Relaxed structures: I41/amd Sn(110) on P-1 HfZrO4(110) [baddeleyite (110)]

6 cells of Sn(110) on 2 of HfZrO4(110), with [1-1-1] along [1-1-1]; the film is strained by +1.8% and −4.6% in the plane and +1.4% along its normal. The learned potential PET-MAD placed the film on the substrate, for up to three pairs of terminations. DFT then relaxed up to 6 Å on each side of the interface, with the rest of the substrate held and the rest of the film rigid, and the same atoms of each slab alone.

The interface (Hf20O80Sn36Zr20), relaxed in r2SCAN+rVV10:
156
Lattice="-4.4739 7.2366 0 -6.1154 -7.2366 0 0 0 43.2" pbc="T T F"
O -3.55 -3.066 6.795
O -6.331 -2.977 6.844
O -2.73 4.171 6.795
O -5.51 4.26 6.844
O -9.131 -0.101 6.921
O -3.837 -0.101 6.921
O -6.548 0.484 7.124
O -1.253 0.484 7.124
Zr -7.509 -4.66 7.157
Zr -6.688 2.577 7.157
Hf -7.6 -1.35 7.304
Hf -2.305 -1.35 7.304
O -5.833 -4.966 8.277
O -5.013 2.271 8.277
Hf -4.865 -3.165 8.421
Hf -4.044 4.072 8.421
Zr -10.161 0.232 8.557
Zr -4.867 0.232 8.557
O -7.685 2.699 8.811
O -2.39 2.699 8.811
O -6.133 -1.46 8.878
O -5.312 5.776 8.878
O -8.758 -1.551 8.992
O -3.463 -1.551 8.992
O -8.977 0.665 10.348
O -3.683 0.665 10.348
O -6.337 0.753 10.418
O -1.042 0.752 10.418
O -4.864 -3.607 10.498
O -4.043 3.63 10.498
Zr -7.522 -1.013 10.66
Zr -2.227 -1.013 10.66
Hf -7.629 2.382 10.847
Hf -2.334 2.382 10.847
O -7.521 -3.05 11.093
O -6.7 4.187 11.093
O -5.777 -1.292 11.816
O -4.956 5.944 11.816
Hf -5.716 -6.716 12.127
Hf -4.896 0.521 12.127
Zr -5.784 -3.292 12.314
Zr -4.963 3.945 12.314
O -8.438 -0.681 12.434
O -3.143 -0.681 12.434
O -7.013 -5.076 12.53
O -6.193 2.16 12.53
O -4.365 -5.016 12.579
O -3.544 2.221 12.579
O -7.151 -2.77 14.032
O -4.505 -2.831 13.983
O -3.684 4.405 13.983
O -6.33 4.466 14.032
O -10.201 0.071 14.128
O -4.906 0.071 14.128
Zr -7.559 2.681 14.248
Zr -2.265 2.681 14.248
Hf -8.448 -1.131 14.435
Hf -3.153 -1.131 14.435
O -7.567 0.682 14.746
O -2.272 0.682 14.746
O -6.61 -4.809 15.44
O -5.79 2.428 15.44
Hf -5.729 -2.996 15.751
Hf -4.909 4.24 15.751
Zr -5.797 0.429 15.938
Zr -0.503 0.429 15.938
O -3.977 -4.197 16.058
O -3.156 3.039 16.058
O -7.026 -1.357 16.154
O -1.732 -1.357 16.154
O -9.673 -1.296 16.203
O -4.378 -1.296 16.203
O -9.812 0.889 17.608
O -4.518 0.889 17.608
O -7.164 0.95 17.656
O -1.869 0.95 17.656
O -5.74 -3.446 17.752
O -4.919 3.791 17.752
Zr -8.393 -0.835 17.872
Zr -3.098 -0.835 17.872
Hf -3.987 -4.647 18.059
Hf -3.166 2.589 18.059
O -8.401 -2.835 18.37
O -3.106 -2.835 18.37
O -6.631 -1.092 19.081
O -1.341 -1.085 19.085
Hf -6.545 -6.518 19.359
Hf -5.736 0.718 19.371
Zr -6.64 -3.102 19.544
Zr -5.828 4.132 19.541
O -9.288 -0.496 19.69
O -4.008 -0.501 19.689
O -5.199 -4.795 19.829
O -7.045 2.354 19.791
O -4.387 2.431 19.826
O -1.744 2.363 19.793
O -5.379 -2.656 21.242
O -4.548 4.604 21.193
O -7.998 -2.616 21.279
O -2.732 -2.623 21.254
O -5.73 0.371 21.383
O -0.389 0.417 21.364
Zr -3.132 2.903 21.519
Zr -3.945 -4.361 21.551
Hf -4.047 -0.928 21.745
Hf -9.317 -0.93 21.763
O -8.395 0.884 22.005
O -3.126 0.908 21.973
O -7.582 -4.58 22.944
Hf -6.583 -2.75 22.935
O -6.709 2.642 22.863
Hf -5.783 4.493 22.902
Zr -1.401 0.533 23.076
O -2.591 -1.146 23.25
Zr -6.679 0.516 23.154
O -7.872 -1.175 23.328
O -4.071 3.328 23.326
O -4.524 6.16 23.337
O -4.94 -4.004 23.38
O -5.332 -1.098 23.379
Sn -4.414 -5.105 25.152
Sn -3.365 2.747 25.218
Sn -2.083 -2.323 25.906
Sn -0.896 0.558 26.101
Sn -5.658 1.044 26.111
Sn -7.621 -2.43 26.391
Sn -4.782 -3.022 27.25
Sn -3.667 -0.295 27.88
Sn -4.162 5.654 27.885
Sn -7.853 0.203 28.1
Sn -5.901 3.144 28.131
Sn -7.585 -4.812 28.242
Sn -3.675 -3.543 30.027
Sn -3.781 2.554 30.037
Sn -5.594 -5.919 30.052
Sn -7.934 -2.219 30.138
Sn -1.614 -1.076 30.132
Sn -5.696 0.101 30.162
Sn -6.743 -4.09 32.224
Sn -4.705 -1.678 32.224
Sn -8.98 -0.472 32.224
Sn -2.666 0.735 32.224
Sn -6.941 1.941 32.224
Sn -4.903 4.353 32.224
Sn -4.615 -4.708 34.324
Sn -2.576 -2.296 34.324
Sn -6.852 -1.09 34.324
Sn -0.538 0.117 34.324
Sn -4.813 1.323 34.324
Sn -2.775 3.735 34.324
Sn -5.705 -2.88 36.392
Sn -3.667 -0.468 36.392
Sn -7.942 0.738 36.392
Sn -1.628 1.944 36.392
Sn -5.904 3.15 36.392
Sn -3.865 5.562 36.392

The strained slab of I41/amd Sn(110) alone (Sn36), relaxed in r2SCAN+rVV10:
36
Lattice="-4.4739 7.2366 0 -6.1154 -7.2366 0 0 0 24" pbc="T T F"
Sn -4.614 -4.679 6.788
Sn -2.576 -2.266 6.789
Sn -6.845 -1.058 6.787
Sn -0.537 0.146 6.788
Sn -4.806 1.353 6.787
Sn -2.768 3.766 6.788
Sn -5.738 -2.873 8.868
Sn -3.699 -0.461 8.871
Sn -7.976 0.743 8.868
Sn -1.661 1.951 8.87
Sn -5.937 3.155 8.868
Sn -3.9 5.568 8.869
Sn -5.64 -5.891 10.949
Sn -3.602 -3.479 10.948
Sn -7.879 -2.273 10.948
Sn -1.563 -1.067 10.949
Sn -5.841 0.139 10.949
Sn -3.802 2.551 10.949
Sn -6.751 -4.074 13.063
Sn -4.712 -1.662 13.063
Sn -8.988 -0.456 13.063
Sn -2.674 0.75 13.063
Sn -6.949 1.956 13.063
Sn -4.911 4.368 13.063
Sn -4.622 -4.693 15.162
Sn -2.584 -2.28 15.162
Sn -6.859 -1.074 15.162
Sn -0.546 0.132 15.162
Sn -4.821 1.338 15.162
Sn -2.782 3.75 15.162
Sn -5.713 -2.865 17.231
Sn -3.675 -0.453 17.231
Sn -7.95 0.753 17.231
Sn -1.636 1.959 17.231
Sn -5.912 3.165 17.231
Sn -3.873 5.578 17.231
